Relaxed crystal structures

K2GeTe5 (I4/mcm), relaxed in r2SCAN+rVV10:
{"group": "I4/mcm", "cell": {"a": 8.397, "c": 15.171}, "sites": [["K", "4a", 0, 0, 0.25], ["K", "4c", 0, 0, 0], ["Ge", "4b", 0, 0.5, 0.25], ["Te", "4d", 0, 0.5, 0], ["Te", "16l", 0.1757, 0.6757, 0.1441]]}

GeSiTe3 (P1), relaxed in r2SCAN+rVV10:
{"group": "P1", "cell": {"a": 7.502, "b": 13.27, "c": 7.286, "alpha": 90.4, "beta": 72.3, "gamma": 89.8}, "sites": [["Si", "1a", 0, 0.3333, 0.668], ["Si", "1a", 0.1009, 0.3341, 0.3328], ["Si", "1a", 0.4807, 0.7669, 0.4275], ["Si", "1a", 0.5841, 0.9115, 0.5437], ["Ge", "1a", 0.7214, 0.1684, 0.4462], ["Ge", "1a", 0.3844, 0.1688, 0.551], ["Ge", "1a", 0.9708, 0.7424, 0.4399], ["Ge", "1a", 0.0937, 0.5914, 0.5451], ["Te", "1a", 0.2981, 0.0042, 0.748], ["Te", "1a", 0.2926, 0.3282, 0.7656], ["Te", "1a", 0.3158, 0.6654, 0.7217], ["Te", "1a", 0.8053, 0.1782, 0.7684], ["Te", "1a", 0.8205, 0.4935, 0.7764], ["Te", "1a", 0.7791, 0.8438, 0.7434], ["Te", "1a", 0.7868, 0.0015, 0.25], ["Te", "1a", 0.8073, 0.3266, 0.2359], ["Te", "1a", 0.7795, 0.6881, 0.2134], ["Te", "1a", 0.297, 0.1779, 0.2318], ["Te", "1a", 0.2682, 0.4969, 0.2239], ["Te", "1a", 0.2806, 0.8211, 0.2229]]}
